Relaxed structures from a DFT study of the aqueous oxidation of the Si-H bond of Si(SiH3)(CH3)(OH)-H (a cluster model of silicon with carbon) by H2O2; 3 further explicit waters

They can include metastable forms and fragments. Learned potentials proposed many of the starting structures.

The reactants' complex (1 C, 16 H, 6 O and 2 Si atoms, singlet), relaxed in B3LYP-D4 in a continuum of water:
25
pbc="F F F"
C 0.714 -2.864 -0.391
Si 1.424 -1.304 0.329
O 0.492 -0.043 -0.26
Si 1.345 -1.272 2.68
H 2.834 -1.115 -0.119
O -1.366 2.829 -1.515
O -2.683 2.444 -1.071
O 0.595 2.516 0.423
O -2.172 0.3 0.48
O -0.488 0.616 -2.752
H 1.305 -3.738 -0.072
H -0.326 -3.009 -0.057
H 0.726 -2.821 -1.493
H 0.672 0.897 0.032
H 2.186 -2.354 3.263
H -0.053 -1.466 3.157
H 1.834 0.028 3.214
H -1.083 2.057 -2.086
H -2.502 1.69 -0.44
H 1.375 3.023 0.149
H -0.113 2.759 -0.22
H -1.242 0.08 0.243
H -2.146 0.492 1.43
H -1.208 0.018 -3.007
H -0.121 0.237 -1.919

The products' complex (1 C, 16 H, 6 O and 2 Si atoms, singlet), relaxed in B3LYP-D4 in a continuum of water:
25
pbc="F F F"
C -0.541 -2.19 1.229
Si -0.09 -0.955 -0.078
O 1.309 -0.141 0.314
Si 0.325 -1.872 -2.204
H -1.283 0.838 -0.844
O -0.924 2.066 -1.97
O -1.358 0.122 -0.154
O 1.11 1.116 2.69
O 1.764 1.976 -1.425
O -1.559 1.568 2.215
H -0.702 -1.682 2.194
H 0.261 -2.934 1.357
H -1.468 -2.723 0.959
H 1.323 0.294 1.212
H -0.875 -2.593 -2.71
H 0.667 -0.806 -3.185
H 1.456 -2.839 -2.163
H -1.097 1.775 -2.879
H -2.176 1.126 2.817
H 1.223 0.522 3.448
H 2.328 1.674 -2.153
H 1.711 1.208 -0.807
H 0.062 2.097 -1.891
H 0.138 1.304 2.651
H -1.603 1.05 1.377

An intermediate (1 C, 16 H, 6 O and 2 Si atoms, singlet), relaxed in B3LYP-D4 in a continuum of water:
25
pbc="F F F"
C 2.287 1.834 0.146
Si 0.872 0.59 0.08
O 1.841 -0.822 -0.558
Si -0.425 0.615 -1.919
H 0.637 -0.232 1.302
O -0.261 2.168 2.094
O -0.487 1.757 0.704
O 0.325 -2.916 -0.268
O -2.505 0.064 1.067
O -1.993 -2.3 0.35
H 2.787 1.883 -0.835
H 3.045 1.509 0.879
H 1.959 2.85 0.414
H 2.253 -0.705 -1.428
H -1.205 -0.645 -2.098
H -1.393 1.732 -2.117
H 0.513 0.669 -3.083
H 0.229 3.001 1.984
H -2.148 -1.307 0.647
H 0.957 -2.132 -0.407
H 0.716 -3.456 0.437
H -1.77 0.739 0.949
H -2.73 0.081 2.01
H -0.968 -2.522 0.093
H -2.538 -2.454 -0.442
